Relaxed crystal structures

CuBO2 (R-3m), relaxed in r2SCANh:
{"group": "R-3m", "cell": {"a": 2.505, "c": 16.467}, "sites": [["Cu", "3a", 0, 0, 0], ["B", "3b", 0, 0, 0.5], ["O", "6c", 0, 0, 0.114]]}

Cu4Ge3O8 (R-3m), relaxed in r2SCAN:
{"group": "R-3m", "cell": {"a": 5.753, "c": 17.066}, "sites": [["Cu", "3a", 0, 0, 0], ["Cu", "9e", 0.5, 0, 0], ["Ge", "9d", 0.5, 0, 0.5], ["O", "6c", 0, 0, 0.1065], ["O", "18h", 0.5127, 0.4873, 0.1088]]}
